Relaxed surfaces of Cs2W6Cl11Br3 (R3)

Miller indices refer to the conventional cell with roughly a = 10.1 Å, c = 22.6 Å. A slab's termination, or an adsorbate's site, needn't be the most stable one. Unless it was free, the lattice is the bulk crystal's, which may come from another functional.

A (0001) slab (6 Br, 22 Cl, 4 Cs and 12 W atoms), relaxed in r2SCAN with the first 15 atoms held:
44
Lattice="10.0554 0 0 -5.0277 8.7083 0 0 0 30.7489" pbc="T T F"
Cl 3.535 0.414 12.827
Cl 7.929 2.854 12.827
Cl 3.619 5.44 12.827
W 5.772 1.588 12.855
W 3.517 2.916 12.855
W 5.794 4.204 12.855
Cl 1.466 3.07 14.162
Cl -3.102 5.904 14.162
Cl 1.636 8.443 14.162
Cl 5.028 2.903 14.843
Cs 0 5.806 15.906
Cl 0 0 16.446
Br 3.654 0.189 16.993
Br 8.064 3.07 16.993
Br 3.365 5.449 16.993
Cl 5.028 2.903 8.728
Br -1.364 2.903 9.312
Br 3.196 6.075 9.312
Br -1.831 8.438 9.312
Cl 6.494 0.398 10.74
W 4.272 1.599 10.724
Cl 2.125 2.885 10.74
W 6.535 2.9 10.724
W 4.276 4.209 10.724
Cl 6.464 5.426 10.74
Cs 0 5.806 10.982
Cs 0 0 12.928
W 1.507 0.011 18.463
W 9.292 1.3 18.463
Cl 1.417 2.532 18.482
Cl -3.544 6.215 18.482
W 4.284 7.397 18.463
Cl 2.127 8.67 18.482
Cl -1.401 2.543 20.549
Cs 5.028 2.903 20.478
Cl 3.526 6.224 20.549
Cl -2.125 8.65 20.549
W 8.547 0.014 20.59
W 0.767 1.3 20.59
W 5.77 7.395 20.59
Cl 6.543 0.117 21.928
Cl 1.858 2.983 21.928
Cl 6.682 5.608 21.928
Cl 0 0 22.586

A (0001) slab (12 Br, 44 Cl, 8 Cs and 24 W atoms), relaxed in r2SCAN with the first 44 atoms held:
88
Lattice="-5.0277 8.7083 0 -15.0832 -8.7083 0 0 0 31.8124" pbc="T T F"
Cl -11.464 -3.268 12.827
Cl -16.576 0.414 12.827
Cl -6.521 0.414 12.827
Cl -12.182 2.854 12.827
Cl -2.126 2.854 12.827
Cl -6.436 5.44 12.827
W -11.566 -5.792 12.855
W -9.289 -4.504 12.855
W -14.339 1.588 12.855
W -4.284 1.588 12.855
W -6.538 2.916 12.855
W -4.261 4.204 12.855
Cl -13.617 -5.639 14.162
Cl -18.185 -2.804 14.162
Cl -8.13 -2.804 14.162
Cl -13.447 -0.265 14.162
Cl -3.391 -0.265 14.162
Cl -8.59 3.07 14.162
Cl -10.055 -5.806 14.843
Cl -5.028 2.903 14.843
Cs -15.083 -2.903 15.906
Cs -5.028 -2.903 15.906
Cl -10.055 0 16.446
Cl 0 0 16.446
Br -11.719 -3.259 16.993
Br -16.457 0.189 16.993
Br -6.401 0.189 16.993
Br -12.047 3.07 16.993
Br -1.991 3.07 16.993
Br -6.691 5.449 16.993
W -10.793 -1.311 18.443
W -18.607 0.017 18.443
W -8.551 0.017 18.443
W -10.822 1.294 18.443
W -0.767 1.294 18.443
W -5.765 7.397 18.443
Cl -13.685 -6.167 18.46
Cl -18.609 -2.481 18.46
Cl -8.554 -2.481 18.46
Cl -12.955 -0.06 18.46
Cl -2.9 -0.06 18.46
Cl -8.657 2.541 18.46
Cs -10.055 -5.806 19.09
Cs -5.028 2.903 19.09
Cs -15.064 -8.684 8.491
Cl -15.082 2.898 8.724
Cl -5.029 2.908 8.723
Br -16.467 -5.584 9.234
Br -16.728 -0.375 9.241
Br -7.012 5.975 9.242
Br -12.013 -2.742 9.274
Br -6.714 -0.308 9.277
Br -11.443 3.037 9.284
Cl -12.967 -5.882 10.742
W -10.823 -4.509 10.724
Cl -8.667 -3.266 10.747
Cl -13.585 0.423 10.747
Cl -3.515 0.42 10.745
W -15.816 1.591 10.729
W -5.772 1.589 10.726
W -13.572 2.919 10.727
Cl -7.92 2.854 10.749
W -3.526 2.921 10.728
W -5.795 4.198 10.731
Cl -3.622 5.449 10.745
Cs -5.127 -2.935 11.275
Cs -14.969 -2.865 11.387
Cl -16.502 -6.166 20.535
Cl -11.528 -2.495 20.541
Cl -7.135 -0.037 20.533
Cl -11.452 2.538 20.548
Cl -6.549 6.226 20.542
W -14.321 -7.408 20.572
W -9.301 -1.312 20.57
Cl -17.223 -0.065 20.551
W -11.561 0.01 20.572
W -1.515 0.018 20.568
W -9.284 1.301 20.568
W -4.297 7.39 20.569
Cl -13.232 -5.731 21.88
Cl -8.378 -3.101 21.877
Cl -13.58 0.121 21.864
Cl -3.564 0.233 21.917
Cl -8.052 2.986 21.904
Cl -3.478 5.488 21.905
Cl -10.045 0.01 22.574
Cl -5.04 8.697 22.577
Cs -5.06 2.88 23.501

A (10-11) slab (6 Br, 22 Cl, 4 Cs and 12 W atoms), relaxed in r2SCAN with the first 20 atoms held:
44
Lattice="9.6563 0 0 -4.4208 8.5849 0 0 0 32.1593" pbc="T T F"
Cl -1.466 3.384 12.494
W 0.827 7.154 12.562
W 2.525 5.247 13.011
Cl 5.317 0.929 13.166
Cl -1.552 6.835 13.249
W 0.029 4.973 13.767
Cl 1.76 3.178 14.184
Br 4.855 5.26 14.163
Cs 9.131 0.32 14.745
Cl 1.555 6.59 14.914
Cl -1.108 4.309 15.819
Cs 5.509 2.529 16.341
Br 2.782 0.252 16.39
Cl 5.432 6.707 17.634
Cl 2.423 8.383 18.195
Cl 0.089 1.695 18.361
W -2.694 8.396 18.724
Cl -1.088 6.552 19.248
W 4.49 8.168 19.469
Br 6.285 3.664 19.617
Br 2.781 6.19 8.222
Cs -3.99 8.103 8.412
Cl 0.189 4.031 9.473
Cl 6.756 5.572 10.178
Cl 0.06 7.571 10.208
W 1.722 5.709 10.567
Cl 3.335 3.866 11.083
W -0.752 5.467 11.329
Br 1.083 0.971 11.443
Cl 3.216 7.328 11.747
W 0.959 3.549 11.81
Cl 3.215 1.436 19.888
W 6.197 6.237 19.965
Cl 3.756 6.087 20.617
W 0.823 1.261 20.713
W -1.89 7.944 21.17
Cl 0.87 3.609 21.306
Cl 8.101 0.938 21.413
W 5.265 7.657 21.917
Cl -2.653 5.861 22.319
Br 0.369 8.009 22.388
Cs 4.109 3.382 22.834
Cl 1.529 0.701 23.075
Cl 4.159 6.965 23.951

A (10-14) slab (9 Br, 33 Cl, 6 Cs and 18 W atoms), relaxed in r2SCAN with the first 38 atoms held:
66
Lattice="10.0554 0 0 0 13.9412 0 0 0 33.5536" pbc="T T F"
Cl 3.63 3.943 12.622
Cl 2.126 7.252 12.923
Br 1.663 0.709 13.01
W 6.538 7.216 12.981
Cs 0 3.99 13.347
W 4.261 6.143 13.694
Cl 8.59 7.812 14.155
Cl 6.436 5.099 14.355
Cl 0 11.633 14.358
Cl 5.028 8.328 14.629
Cl 8.554 0.873 14.662
Br 6.401 11.778 14.919
W 0.738 13.83 15.296
Cl 3.102 5.451 15.724
W 8.551 12.724 16.031
Cl 2.9 12.797 16.002
Cl 1.493 2.032 16.393
Br 1.991 9.379 16.513
W 0.767 11.66 16.738
W 9.312 1.069 17.066
Cl 8.419 3.337 17.129
Cs 0 6.499 17.122
Cl 8.657 10.631 17.442
Cl 7.154 -0.001 17.743
Br 6.691 7.397 17.83
W 1.51 13.905 17.801
Cs 5.028 10.678 18.167
W 9.289 12.832 18.514
Cl 3.562 0.559 18.975
Cl 5.028 4.38 19.178
Cl 1.409 11.787 19.174
Cl 0 1.075 19.449
Cl 3.526 7.561 19.482
Br 1.373 4.525 19.739
W 5.765 6.577 20.116
Cl 8.13 12.14 20.544
Cl 7.927 5.544 20.822
W 3.524 5.471 20.85
Br 6.798 7.874 8.272
Cl 5.032 4.937 9.542
Cl 3.56 8.148 9.863
Br 1.383 5.123 10.105
W 5.782 7.144 10.472
W 3.523 6.045 11.204
Cl 7.929 6.075 11.219
Cl 6.504 9.295 11.589
Br 6.938 2.601 11.748
W 5.79 4.969 11.921
Cs 4.961 13.431 11.885
W 4.282 8.321 12.25
Cl 3.309 10.558 12.49
Cl 6.537 8.72 21.204
Br 7.08 2.143 21.485
W 5.796 4.41 21.568
Cs 5.073 13.202 21.763
W 4.293 7.77 21.874
Cl 3.464 10.076 21.949
Cl 3.624 3.371 22.261
Cl 2.13 6.747 22.544
W 6.536 6.661 22.619
Cs 0.017 4.092 23.291
W 4.251 5.594 23.33
Cl 8.567 7.264 23.791
Cl 6.417 4.555 24.025
Cl 5.023 7.784 24.278
Cl 3.062 4.891 25.318

A (01-12) slab (6 Br, 22 Cl, 4 Cs and 12 W atoms), relaxed in r2SCAN with the first 21 atoms held:
44
Lattice="9.6563 0 0 0 10.0554 0 0 0 31.2606" pbc="T T F"
W 6.946 4.29 12.562
W 4.45 3.517 12.783
Cl 4.509 7.929 12.816
Br 9.276 3.365 13.248
Cl 3.312 1.466 13.447
Cl 7.636 6.529 13.508
W 5.248 5.772 13.845
Cl 2.869 5.028 13.989
Cl 5.976 3.535 14.766
Br 1.05 8.064 15.149
Cl 5.317 6.664 16.112
Cl 0.196 1.398 16.453
Cs 9.131 5.028 16.543
Cl 3.333 0 17.273
W 0.959 9.289 17.439
Br 2.782 3.654 17.451
Cl 8.19 8.647 17.708
Cl 6.844 1.926 18.141
W 1.727 1.504 18.46
Cl 1.76 7.156 18.531
W 8.911 0.767 18.713
Br 5.383 3.009 8.209
Cl 4.619 6.429 9.488
Cs 3.96 0.025 9.922
Cl 7.748 5.02 10.3
W 5.369 4.256 10.477
Br 7.23 8.678 10.466
Cl 2.93 3.629 10.76
Cl 1.635 7.023 11.166
W 6.148 6.53 11.5
Cl 6.198 2.123 11.584
W 3.674 5.801 11.757
Cs 0.128 10.021 12.597
W 2.522 9.314 19.527
Cl 0.08 2.921 19.733
Cs 5.445 4.852 19.702
W 0.027 8.547 19.742
Br 4.822 8.313 20.134
Cl 8.541 6.469 20.357
Cl 3.209 1.485 20.475
W 0.811 0.757 20.802
Cl 8.083 10.049 20.938
Cl 1.54 8.593 21.722
Cl 0.727 1.733 22.963
